Relaxed structures: Sr2YBiO2Te3

Biaxial strain was applied to Sr2YBiO2Te3 in the (001) plane. Positive strain is tensile. Indices refer to the conventional cell of the ordered crystal (Cm). The atoms and the rest of the lattice relaxed, so that the only stress is the imposed one.

Sr2YBiO2Te3 (Cm), -2.4% biaxial strain in the (001) plane, relaxed in HSE06 (VASP):
{"group": "Cm", "cell": {"a": 13.985, "b": 4.178, "c": 9.698, "beta": 120.85}, "sites": [["Bi", "2a", 0.3115, 0, 0.8606], ["O", "2a", 0.1864, 0.5, 0.3501], ["O", "2a", 0.3063, 0, 0.6392], ["Sr", "2a", 0.1137, 0, 0.4035], ["Sr", "2a", 0.3763, 0.5, 0.5845], ["Te", "2a", 0.0065, 0, 0.9936], ["Te", "2a", 0.1306, 0.5, 0.7499], ["Te", "2a", 0.3769, 0, 0.2735], ["Y", "2a", 0.1918, 0.5, 0.1451]]}

Sr2YBiO2Te3 (Cm), -2.4% biaxial strain in the (001) plane, relaxed in PBEsol (VASP):
{"group": "Cm", "cell": {"a": 13.759, "b": 4.135, "c": 9.546, "beta": 120.34}, "sites": [["Bi", "2a", 0.1888, 0.5, 0.1356], ["O", "2a", 0.1921, 0.5, 0.3623], ["O", "2a", 0.3134, 0, 0.6488], ["Sr", "2a", 0.122, 0, 0.4153], ["Sr", "2a", 0.3857, 0.5, 0.593], ["Te", "2a", 0.1214, 0.5, 0.7285], ["Te", "2a", 0.3748, 0, 0.2548], ["Te", "2a", 0.494, 0.5, 0.0046], ["Y", "2a", 0.3078, 0, 0.857]]}

Sr2YBiO2Te3 (Cm), -2.4% biaxial strain in the (001) plane, relaxed in r2SCAN (VASP):
{"group": "Cm", "cell": {"a": 13.976, "b": 4.19, "c": 9.708, "beta": 120.69}, "sites": [["Bi", "2a", 0.1886, 0.5, 0.1397], ["O", "2a", 0.1927, 0.5, 0.3617], ["O", "2a", 0.3134, 0, 0.6486], ["Sr", "2a", 0.1226, 0, 0.4152], ["Sr", "2a", 0.3862, 0.5, 0.5948], ["Te", "2a", 0.1233, 0.5, 0.7269], ["Te", "2a", 0.3712, 0, 0.2535], ["Te", "2a", 0.4936, 0.5, 0.0049], ["Y", "2a", 0.3083, 0, 0.8547]]}

Sr2YBiO2Te3 (Cm), -1.2% biaxial strain in the (001) plane, relaxed in HSE06 (VASP):
{"group": "Cm", "cell": {"a": 14.157, "b": 4.229, "c": 9.678, "beta": 121.31}, "sites": [["Bi", "2a", 0.313, 0, 0.8621], ["O", "2a", 0.1854, 0.5, 0.3493], ["O", "2a", 0.3061, 0, 0.6387], ["Sr", "2a", 0.1142, 0, 0.4025], ["Sr", "2a", 0.3744, 0.5, 0.5844], ["Te", "2a", 0.0069, 0, 0.9929], ["Te", "2a", 0.1344, 0.5, 0.7522], ["Te", "2a", 0.3747, 0, 0.2741], ["Y", "2a", 0.1909, 0.5, 0.1438]]}

Sr2YBiO2Te3 (Cm), -1.2% biaxial strain in the (001) plane, relaxed in PBEsol (VASP):
{"group": "Cm", "cell": {"a": 13.928, "b": 4.186, "c": 9.533, "beta": 120.91}, "sites": [["Bi", "2a", 0.3126, 0, 0.8656], ["O", "2a", 0.1858, 0.5, 0.3506], ["O", "2a", 0.308, 0, 0.6372], ["Sr", "2a", 0.1149, 0, 0.4059], ["Sr", "2a", 0.3766, 0.5, 0.5852], ["Te", "2a", 0.0062, 0, 0.995], ["Te", "2a", 0.1284, 0.5, 0.7469], ["Te", "2a", 0.3764, 0, 0.2717], ["Y", "2a", 0.1913, 0.5, 0.1419]]}

Sr2YBiO2Te3 (Cm), -1.2% biaxial strain in the (001) plane, relaxed in r2SCAN (VASP):
{"group": "Cm", "cell": {"a": 14.148, "b": 4.242, "c": 9.686, "beta": 121.18}, "sites": [["Bi", "2a", 0.1872, 0.5, 0.1383], ["O", "2a", 0.1928, 0.5, 0.3622], ["O", "2a", 0.3143, 0, 0.6494], ["Sr", "2a", 0.1243, 0, 0.4151], ["Sr", "2a", 0.3856, 0.5, 0.5958], ["Te", "2a", 0.1255, 0.5, 0.7265], ["Te", "2a", 0.3676, 0, 0.2513], ["Te", "2a", 0.4933, 0.5, 0.0055], ["Y", "2a", 0.3093, 0, 0.856]]}

Sr2YBiO2Te3 (Cm), +1.2% biaxial strain in the (001) plane, relaxed in HSE06 (VASP):
{"group": "Cm", "cell": {"a": 14.501, "b": 4.332, "c": 9.621, "beta": 121.88}, "sites": [["Bi", "2a", 0.3166, 0, 0.8658], ["O", "2a", 0.183, 0.5, 0.3478], ["O", "2a", 0.3059, 0, 0.6378], ["Sr", "2a", 0.1164, 0, 0.4023], ["Sr", "2a", 0.3693, 0.5, 0.5825], ["Te", "2a", 0.0081, 0, 0.9913], ["Te", "2a", 0.1436, 0.5, 0.7565], ["Te", "2a", 0.3689, 0, 0.2752], ["Y", "2a", 0.1883, 0.5, 0.1408]]}

Sr2YBiO2Te3 (Cm), +1.2% biaxial strain in the (001) plane, relaxed in PBEsol (VASP):
{"group": "Cm", "cell": {"a": 14.266, "b": 4.287, "c": 9.492, "beta": 121.71}, "sites": [["Bi", "2a", 0.3158, 0, 0.8686], ["O", "2a", 0.1838, 0.5, 0.3495], ["O", "2a", 0.3083, 0, 0.6364], ["Sr", "2a", 0.117, 0, 0.4058], ["Sr", "2a", 0.3728, 0.5, 0.5844], ["Te", "2a", 0.0068, 0, 0.9942], ["Te", "2a", 0.1361, 0.5, 0.75], ["Te", "2a", 0.3707, 0, 0.2719], ["Y", "2a", 0.1887, 0.5, 0.1392]]}

Sr2YBiO2Te3 (Cm), +1.2% biaxial strain in the (001) plane, relaxed in r2SCAN (VASP):
{"group": "Cm", "cell": {"a": 14.491, "b": 4.345, "c": 9.629, "beta": 121.82}, "sites": [["Bi", "2a", 0.3162, 0, 0.8652], ["O", "2a", 0.1835, 0.5, 0.3492], ["O", "2a", 0.3072, 0, 0.637], ["Sr", "2a", 0.1166, 0, 0.4041], ["Sr", "2a", 0.3711, 0.5, 0.5834], ["Te", "2a", 0.0076, 0, 0.9932], ["Te", "2a", 0.1408, 0.5, 0.7528], ["Te", "2a", 0.3689, 0, 0.2742], ["Y", "2a", 0.1883, 0.5, 0.1409]]}

Sr2YBiO2Te3 (Cm), +2.4% biaxial strain in the (001) plane, relaxed in HSE06 (VASP):
{"group": "Cm", "cell": {"a": 14.673, "b": 4.383, "c": 9.582, "beta": 122.01}, "sites": [["Bi", "2a", 0.3186, 0, 0.868], ["O", "2a", 0.1817, 0.5, 0.3472], ["O", "2a", 0.3061, 0, 0.6375], ["Sr", "2a", 0.1183, 0, 0.403], ["Sr", "2a", 0.3664, 0.5, 0.5812], ["Te", "2a", 0.0086, 0, 0.9905], ["Te", "2a", 0.1486, 0.5, 0.7585], ["Te", "2a", 0.3651, 0, 0.2752], ["Y", "2a", 0.1867, 0.5, 0.1389]]}

Sr2YBiO2Te3 (Cm), +2.4% biaxial strain in the (001) plane, relaxed in PBEsol (VASP):
{"group": "Cm", "cell": {"a": 14.436, "b": 4.338, "c": 9.462, "beta": 121.93}, "sites": [["Bi", "2a", 0.1823, 0.5, 0.1295], ["O", "2a", 0.1914, 0.5, 0.3639], ["O", "2a", 0.3173, 0, 0.651], ["Sr", "2a", 0.1296, 0, 0.4166], ["Sr", "2a", 0.3813, 0.5, 0.5935], ["Te", "2a", 0.1329, 0.5, 0.7283], ["Te", "2a", 0.3594, 0, 0.2484], ["Te", "2a", 0.4928, 0.5, 0.0063], ["Y", "2a", 0.3129, 0, 0.8625]]}

Sr2YBiO2Te3 (Cm), +2.4% biaxial strain in the (001) plane, relaxed in r2SCAN (VASP):
{"group": "Cm", "cell": {"a": 14.663, "b": 4.397, "c": 9.592, "beta": 121.98}, "sites": [["Bi", "2a", 0.3181, 0, 0.8674], ["O", "2a", 0.1823, 0.5, 0.3486], ["O", "2a", 0.3073, 0, 0.6367], ["Sr", "2a", 0.1184, 0, 0.4048], ["Sr", "2a", 0.3683, 0.5, 0.5821], ["Te", "2a", 0.0081, 0, 0.9924], ["Te", "2a", 0.1455, 0.5, 0.7547], ["Te", "2a", 0.3653, 0, 0.2743], ["Y", "2a", 0.1867, 0.5, 0.139]]}

Sr2YBiO2Te3 (Cm), +2.4% biaxial strain in the (001) plane, other dimensions held, relaxed in HSE06 (VASP):
{"group": "Cm", "cell": {"a": 14.673, "b": 4.383, "c": 9.716, "beta": 122.25}, "sites": [["Bi", "2a", 0.3173, 0, 0.865], ["O", "2a", 0.1823, 0.5, 0.3468], ["O", "2a", 0.3046, 0, 0.6372], ["Sr", "2a", 0.1171, 0, 0.3996], ["Sr", "2a", 0.3664, 0.5, 0.5825], ["Te", "2a", 0.0094, 0, 0.99], ["Te", "2a", 0.1483, 0.5, 0.7606], ["Te", "2a", 0.3666, 0, 0.2766], ["Y", "2a", 0.1881, 0.5, 0.1417]]}

Sr2YBiO2Te3 (Cm), +2.4% biaxial strain in the (001) plane, other dimensions held, relaxed in PBEsol (VASP):
{"group": "Cm", "cell": {"a": 14.436, "b": 4.338, "c": 9.578, "beta": 121.98}, "sites": [["Bi", "2a", 0.1832, 0.5, 0.1319], ["O", "2a", 0.1927, 0.5, 0.364], ["O", "2a", 0.3167, 0, 0.6512], ["Sr", "2a", 0.1299, 0, 0.4157], ["Sr", "2a", 0.382, 0.5, 0.596], ["Te", "2a", 0.132, 0.5, 0.7283], ["Te", "2a", 0.3593, 0, 0.2461], ["Te", "2a", 0.4922, 0.5, 0.0069], ["Y", "2a", 0.3119, 0, 0.8601]]}

Sr2YBiO2Te3 (Cm), +2.4% biaxial strain in the (001) plane, other dimensions held, relaxed in r2SCAN (VASP):
{"group": "Cm", "cell": {"a": 14.663, "b": 4.397, "c": 9.725, "beta": 122.16}, "sites": [["Bi", "2a", 0.3169, 0, 0.8643], ["O", "2a", 0.1829, 0.5, 0.3483], ["O", "2a", 0.306, 0, 0.6365], ["Sr", "2a", 0.1173, 0, 0.4019], ["Sr", "2a", 0.3683, 0.5, 0.5833], ["Te", "2a", 0.0088, 0, 0.9921], ["Te", "2a", 0.1452, 0.5, 0.7564], ["Te", "2a", 0.3666, 0, 0.2753], ["Y", "2a", 0.1879, 0.5, 0.1418]]}
